Relaxed structures: Fm-3m Mg2Ge(110) on P212121 Ag2SiO3(010)

3 cells of Mg2Ge(110) on 2 of Ag2SiO3(010), with [1-10] along [100]; the film is strained by +4.6% and +1.5% in the plane and −1.2% along its normal. The learned potential PET-MAD placed the film on the substrate, for up to three pairs of terminations. DFT then relaxed up to 6 Å on each side of the interface, with the rest of the substrate held and the rest of the film rigid, and the same atoms of each slab alone.

The interface (56 Ag, 30 Ge, 60 Mg, 84 O and 28 Si atoms), relaxed in r2SCAN+rVV10:
258
Lattice="4.551 0 0 0 19.9054 0 0 0 60.48" pbc="T T F"
O 0.232 5.707 7.106
O 0.232 15.659 7.106
Ag 1.977 6.806 7.43
Ag 1.977 16.759 7.43
Si 4.211 5.603 8.59
Si 4.211 15.556 8.59
O 3.061 4.461 8.802
O 3.061 14.414 8.802
O 3.551 7.104 8.926
Ag 0.621 8.758 8.886
O 3.551 17.057 8.926
Ag 0.621 18.711 8.886
O 0.782 5.334 9.779
O 0.782 15.287 9.779
O 1.323 2.733 9.932
O 1.323 12.685 9.932
Si 1.981 4.207 10.009
Si 1.981 14.16 10.009
Ag 2.672 1.148 10.139
Ag 2.672 11.1 10.139
Ag 2.323 7.495 10.637
O 4.138 9.669 10.646
Ag 2.323 17.448 10.637
O 4.138 19.622 10.646
O 2.632 4.495 11.467
O 2.632 14.448 11.467
Ag 4.448 2.779 11.683
Ag 4.448 12.732 11.683
Ag 4.122 5.961 12.052
Si 0.222 9.335 12.087
Ag 4.122 15.914 12.052
Si 0.222 19.288 12.087
O 0.863 7.844 12.186
O 0.863 17.797 12.186
O 1.373 0.5 12.437
O 1.373 10.453 12.437
O 3.651 9.441 13.283
O 3.651 19.394 13.283
O 3.203 2.099 13.532
O 3.203 12.052 13.532
Si 2.507 0.63 13.62
Si 2.507 10.583 13.62
Ag 1.829 3.807 13.674
Ag 1.829 13.76 13.674
Ag 2.177 7.178 13.94
Ag 2.177 17.131 13.94
O 0.414 5.338 14.144
O 0.414 15.29 14.144
O 1.861 0.361 15.062
O 1.861 10.314 15.062
Ag 0.098 2.202 15.266
Ag 0.098 12.155 15.266
Ag 0.446 8.783 15.532
Ag 0.446 18.736 15.532
Si 4.32 5.606 15.586
Si 4.32 15.559 15.586
O 3.623 7.075 15.674
O 3.623 17.028 15.674
O 3.176 4.465 15.923
O 3.176 14.417 15.923
O 0.9 5.488 16.782
O 0.9 15.441 16.782
O 1.348 2.877 17.03
O 1.348 12.83 17.03
Si 2.044 4.346 17.118
Si 2.044 14.299 17.118
Ag 2.722 1.169 17.173
Ag 2.722 11.122 17.173
Ag 2.374 7.751 17.439
Ag 2.374 17.703 17.439
O 4.137 9.591 17.642
O 4.137 19.544 17.642
O 2.69 4.615 18.561
O 2.69 14.568 18.561
Ag 4.453 2.774 18.765
Ag 4.453 12.727 18.765
Ag 4.105 6.146 19.031
Ag 4.105 16.098 19.031
Si 0.231 9.322 19.085
Si 0.231 19.275 19.085
O 0.928 7.854 19.173
O 0.928 17.806 19.173
O 1.375 0.512 19.422
O 1.375 10.464 19.422
O 3.651 9.441 20.281
O 3.651 19.394 20.281
O 3.203 2.099 20.529
O 3.203 12.052 20.529
Si 2.507 0.63 20.617
Si 2.507 10.583 20.617
Ag 1.829 3.807 20.672
Ag 1.829 13.76 20.672
Ag 2.177 7.178 20.937
Ag 2.177 17.131 20.937
O 0.414 5.338 21.141
O 0.414 15.29 21.141
O 1.861 0.361 22.06
O 1.861 10.314 22.06
Ag 0.098 2.202 22.264
Ag 0.098 12.155 22.264
Ag 0.446 8.783 22.529
Ag 0.446 18.736 22.529
Si 4.32 5.606 22.584
Si 4.32 15.559 22.584
O 3.623 7.075 22.672
O 3.623 17.028 22.672
O 3.176 4.465 22.92
O 3.176 14.417 22.92
O 0.9 5.488 23.779
O 0.9 15.441 23.779
O 1.348 2.877 24.028
O 1.348 12.83 24.028
Si 2.044 4.346 24.116
Si 2.044 14.299 24.116
Ag 2.722 1.169 24.17
Ag 2.722 11.122 24.17
Ag 2.374 7.751 24.436
Ag 2.374 17.703 24.436
O 4.137 9.591 24.64
O 4.137 19.544 24.64
O 2.69 4.615 25.558
O 2.69 14.568 25.558
Ag 4.453 2.774 25.763
Ag 4.453 12.727 25.763
Ag 4.105 6.146 26.028
Ag 4.105 16.098 26.028
Si 0.231 9.322 26.083
Si 0.231 19.275 26.083
O 0.928 7.854 26.171
O 0.928 17.806 26.171
O 1.39 0.51 26.372
O 1.356 10.457 26.48
O 3.639 9.399 27.276
O 3.664 19.419 27.254
O 3.16 2.133 27.549
O 3.223 12.02 27.516
Si 2.512 0.643 27.582
Si 2.524 10.568 27.633
Ag 1.821 13.749 27.615
Ag 1.737 3.798 27.712
Ag 2.273 7.177 27.898
Ag 2.14 17.307 27.908
O 0.197 15.023 28.126
O 0.581 5.59 28.337
O 1.888 0.248 28.997
O 1.984 10.302 29.124
Ag 0.062 12.135 29.229
Ag 0.518 8.869 29.431
Si 4.117 15.467 29.515
O 3.44 16.905 29.558
Si 4.341 5.87 29.689
O 3.65 7.332 29.812
O 3.153 4.765 29.875
O 3.036 14.273 29.973
Ag 3.552 1.584 30.14
O 0.717 15.379 30.745
O 1.409 3.01 30.771
Ag 1.123 0.006 30.991
Si 2.007 4.463 30.957
O 0.807 5.642 31.015
Si 1.813 14.147 31.015
O 1.118 12.697 31.102
Ag 3.394 18.303 31.262
Ag 2.827 8.813 31.362
Ag 0.534 10.511 31.708
Mg 1.157 2.209 32.528
O 2.526 4.715 32.505
O 2.156 14.443 32.573
Mg 1.009 16.084 32.706
Ag 3.457 0.705 32.832
Mg 0.798 5.48 33.198
Mg 1.428 12.708 33.209
Ge 3.035 10.344 33.394
Ge 3.272 17.364 33.62
Mg 1.016 18.924 33.565
Ge 3.607 3.436 33.658
Mg 0.79 8.838 33.696
Mg 3.137 15.304 35.441
Ge 0.84 6.905 35.554
Mg 3.147 5.235 35.726
Mg 3.094 8.598 35.678
Mg 3.178 12.038 35.694
Ge 0.852 13.612 35.681
Ge 0.719 0.532 35.78
Mg 2.928 2.014 35.797
Mg 3.122 18.772 35.817
Mg 0.838 15.302 37.83
Mg 0.824 5.33 37.949
Mg 0.832 8.691 37.919
Ge 3.115 10.283 37.875
Mg 0.85 11.995 37.88
Ge 3.094 16.938 37.895
Mg 0.811 18.586 37.932
Mg 0.77 2.082 37.96
Ge 3.079 3.733 37.98
Ge 0.821 0.38 40.136
Mg 3.095 2.033 40.135
Mg 3.097 5.362 40.136
Ge 0.821 7.015 40.136
Mg 3.095 8.668 40.135
Mg 3.097 11.997 40.136
Ge 0.821 13.65 40.136
Mg 3.095 15.303 40.135
Mg 3.097 18.632 40.136
Ge 3.096 3.697 42.35
Mg 0.82 5.351 42.35
Ge 3.096 10.333 42.35
Mg 0.82 11.986 42.35
Ge 3.096 16.968 42.35
Mg 0.82 18.621 42.35
Mg 0.822 2.044 42.35
Mg 0.822 8.679 42.35
Mg 0.822 15.314 42.35
Ge 0.821 0.38 44.564
Mg 3.095 2.033 44.564
Mg 3.097 5.362 44.564
Ge 0.821 7.015 44.564
Mg 3.095 8.668 44.564
Mg 3.097 11.997 44.564
Ge 0.821 13.65 44.564
Mg 3.095 15.303 44.564
Mg 3.097 18.632 44.564
Mg 0.822 2.044 46.779
Ge 3.096 3.697 46.779
Mg 0.82 5.351 46.778
Mg 0.822 8.679 46.779
Ge 3.096 10.333 46.779
Mg 0.82 11.986 46.778
Mg 0.822 15.314 46.779
Ge 3.096 16.968 46.779
Mg 0.82 18.621 46.778
Ge 0.821 0.38 48.993
Mg 3.095 2.033 48.993
Mg 3.097 5.362 48.993
Ge 0.821 7.015 48.993
Mg 3.095 8.668 48.993
Mg 3.097 11.997 48.993
Ge 0.821 13.65 48.993
Mg 3.095 15.303 48.993
Mg 3.097 18.632 48.993
Mg 0.822 2.027 51.221
Mg 0.821 5.368 51.219
Mg 0.822 8.662 51.221
Mg 0.821 12.003 51.219
Mg 0.822 15.297 51.221
Mg 0.821 18.638 51.219
Ge 3.096 3.697 51.279
Ge 3.096 10.332 51.279
Ge 3.096 16.967 51.279
Mg 3.097 1.851 53.325
Mg 3.097 5.539 53.327
Mg 3.097 8.487 53.325
Mg 3.097 12.175 53.327
Mg 3.097 15.122 53.325
Mg 3.097 18.81 53.327
Ge 0.822 0.381 53.407
Ge 0.822 7.016 53.407
Ge 0.822 13.651 53.407

The strained slab of Fm-3m Mg2Ge(110) alone (30 Ge and 60 Mg atoms), relaxed in r2SCAN+rVV10:
90
Lattice="4.551 0 0 0 19.9054 0 0 0 33.6" pbc="T T F"
Ge 3.138 3.663 6.809
Ge 3.138 10.298 6.809
Ge 3.138 16.933 6.809
Mg 0.862 2.184 6.923
Mg 0.862 5.142 6.924
Mg 0.862 8.819 6.923
Mg 0.862 11.777 6.924
Mg 0.862 15.454 6.923
Mg 0.862 18.412 6.924
Ge 0.862 0.346 8.971
Mg 3.138 2.023 9.029
Mg 3.138 5.304 9.029
Ge 0.862 6.981 8.971
Mg 3.138 8.659 9.029
Mg 3.138 11.939 9.029
Ge 0.862 13.616 8.971
Mg 3.138 15.294 9.029
Mg 3.138 18.574 9.029
Mg 0.861 2.025 11.244
Mg 0.862 5.301 11.245
Mg 0.861 8.66 11.244
Mg 0.862 11.936 11.245
Mg 0.861 15.296 11.244
Mg 0.862 18.572 11.245
Ge 3.137 3.663 11.282
Ge 3.137 10.299 11.282
Ge 3.137 16.934 11.282
Ge 0.861 0.346 13.467
Mg 3.135 1.999 13.467
Mg 3.137 5.328 13.468
Ge 0.861 6.981 13.467
Mg 3.135 8.634 13.467
Mg 3.137 11.963 13.468
Ge 0.861 13.616 13.467
Mg 3.135 15.27 13.467
Mg 3.137 18.598 13.468
Mg 0.862 2.01 15.682
Ge 3.136 3.664 15.682
Mg 0.86 5.317 15.682
Mg 0.862 8.645 15.682
Ge 3.136 10.299 15.682
Mg 0.86 11.952 15.682
Mg 0.862 15.28 15.682
Ge 3.136 16.934 15.682
Mg 0.86 18.587 15.682
Ge 0.861 0.346 17.896
Mg 3.135 1.999 17.896
Mg 3.137 5.328 17.896
Ge 0.861 6.981 17.896
Mg 3.135 8.634 17.896
Mg 3.137 11.963 17.896
Ge 0.861 13.616 17.896
Mg 3.135 15.27 17.896
Mg 3.137 18.598 17.896
Mg 0.862 2.01 20.111
Ge 3.136 3.664 20.11
Mg 0.86 5.317 20.11
Mg 0.862 8.645 20.111
Ge 3.136 10.299 20.11
Mg 0.86 11.952 20.11
Mg 0.862 15.28 20.111
Ge 3.136 16.934 20.11
Mg 0.86 18.587 20.11
Ge 0.861 0.346 22.325
Mg 3.135 1.999 22.325
Mg 3.137 5.328 22.325
Ge 0.861 6.981 22.325
Mg 3.135 8.634 22.325
Mg 3.137 11.963 22.325
Ge 0.861 13.616 22.325
Mg 3.135 15.27 22.325
Mg 3.137 18.598 22.325
Mg 0.862 1.993 24.553
Ge 3.136 3.663 24.611
Mg 0.861 5.334 24.551
Mg 0.862 8.628 24.553
Ge 3.136 10.299 24.611
Mg 0.861 11.969 24.551
Mg 0.862 15.264 24.553
Ge 3.136 16.934 24.611
Mg 0.861 18.604 24.551
Ge 0.862 0.347 26.739
Mg 3.137 1.818 26.656
Mg 3.137 5.506 26.659
Ge 0.862 6.982 26.739
Mg 3.137 8.453 26.656
Mg 3.137 12.141 26.659
Ge 0.862 13.617 26.739
Mg 3.137 15.088 26.656
Mg 3.137 18.776 26.659
